Relaxed structures: P21/m TaSe3(10-1) on R-3m HgIn(10-14)

1 cell of TaSe3(10-1) on 2 of HgIn(10-14), with [010] along [1-210]; the film is strained by +4.4% and −0.8% in the plane and −1.2% along its normal. The learned potential PET-MAD placed the film on the substrate, for up to three pairs of terminations. DFT then relaxed up to 6 Å on each side of the interface, with the rest of the substrate held and the rest of the film rigid, and the same atoms of each slab alone.

The interface (12 Hg, 12 In, 24 Se and 8 Ta atoms), relaxed in r2SCAN+rVV10:
56
Lattice="3.67 0 0 0 12.11 0 0 0 43.2" pbc="T T F"
Hg 1.822 1.73 7.417
Hg 1.822 7.785 7.417
In 1.826 4.763 7.821
In 1.826 10.818 7.821
Hg 3.658 3.207 9.909
Hg 3.658 9.262 9.909
In 0.003 0.243 10.02
In 0.003 6.298 10.02
In 1.835 2.409 12.245
Hg 1.835 5.437 12.245
In 1.835 8.464 12.245
Hg 1.835 11.492 12.245
In 0.006 4.539 14.398
In 3.643 10.833 14.486
Hg 3.461 1.633 14.621
Hg 0.093 7.939 14.6
In 1.932 6.317 16.282
Hg 1.661 3.356 16.847
In 1.249 0.424 16.977
Hg 2.744 10.027 17.27
In 0.83 8.086 18.481
Hg 3.218 5.398 18.939
Hg 3.162 1.288 19.244
In 1.351 3.373 20.213
Se 1.372 11.05 20.846
Se 1.375 8.54 21.365
Se 1.377 5.984 22.046
Ta 3.213 10.113 22.561
Se 3.211 0.66 22.998
Se 1.377 3.318 23.104
Ta 3.213 5.156 23.831
Se 3.21 7.907 24.199
Se 1.375 10.54 24.452
Ta 1.375 1.193 24.893
Se 3.211 3.019 25.638
Se 1.377 5.683 25.67
Ta 1.376 8.349 26.108
Se 3.208 0.33 26.613
Se 3.21 9.868 27.31
Se 3.211 7.409 27.753
Se 1.375 4.389 28.991
Se 1.377 1.938 29.436
Se 1.373 11.467 30.134
Ta 3.211 3.458 30.641
Se 3.209 6.123 31.09
Se 1.374 8.785 31.111
Ta 3.211 10.595 31.838
Se 3.209 1.266 32.265
Se 1.373 3.913 32.543
Ta 1.374 6.686 32.96
Se 3.209 8.495 33.664
Se 1.37 11.154 33.72
Ta 1.375 1.725 34.167
Se 3.208 5.829 34.679
Se 3.211 3.265 35.373
Se 3.209 0.755 35.803

The slab of R-3m HgIn(10-14) alone (12 Hg and 12 In atoms), relaxed in r2SCAN+rVV10:
24
Lattice="3.67 0 0 0 12.11 0 0 0 25.6" pbc="T T F"
Hg 1.822 1.73 6.674
Hg 1.822 7.785 6.674
In 1.826 4.763 7.079
In 1.826 10.818 7.079
Hg 3.658 3.207 9.166
Hg 3.658 9.262 9.166
In 0.003 0.243 9.278
In 0.003 6.298 9.278
In 1.835 2.409 11.503
Hg 1.835 5.437 11.503
In 1.835 8.464 11.503
Hg 1.835 11.492 11.503
In 3.665 4.863 13.738
Hg 3.654 1.807 13.849
In 3.663 10.872 13.783
Hg 3.663 7.946 13.993
Hg 1.818 3.442 15.916
In 1.83 6.391 15.912
In 1.792 0.359 16.041
Hg 3.611 10.056 16.729
Hg 3.618 1.452 18.216
In 1.769 8.274 18.239
In 1.774 3.765 18.821
Hg 3.605 6.072 18.974

The strained slab of P21/m TaSe3(10-1) alone (24 Se and 8 Ta atoms), relaxed in r2SCAN+rVV10:
32
Lattice="3.67 0 0 0 12.11 0 0 0 28" pbc="T T F"
Se 1.377 11.053 6.589
Se 1.377 8.486 6.986
Se 1.377 5.943 7.692
Ta 3.212 10.045 8.175
Se 3.212 0.627 8.63
Se 1.377 3.286 8.711
Ta 3.212 5.09 9.426
Se 3.213 7.865 9.831
Se 1.377 10.506 10.091
Ta 1.376 1.176 10.525
Se 3.212 2.987 11.253
Se 1.377 5.65 11.307
Ta 1.378 8.321 11.737
Se 3.211 0.303 12.241
Se 3.213 9.841 12.938
Se 3.213 7.382 13.381
Se 1.377 4.362 14.619
Se 1.379 1.91 15.064
Se 1.376 11.439 15.762
Ta 3.213 3.43 16.269
Se 3.211 6.095 16.718
Se 1.376 8.758 16.74
Ta 3.213 10.567 17.466
Se 3.211 1.239 17.893
Se 1.376 3.885 18.171
Ta 1.376 6.658 18.589
Se 3.211 8.468 19.293
Se 1.373 11.127 19.349
Ta 1.378 1.697 19.795
Se 3.21 5.801 20.308
Se 3.213 3.238 21.001
Se 3.211 0.728 21.431
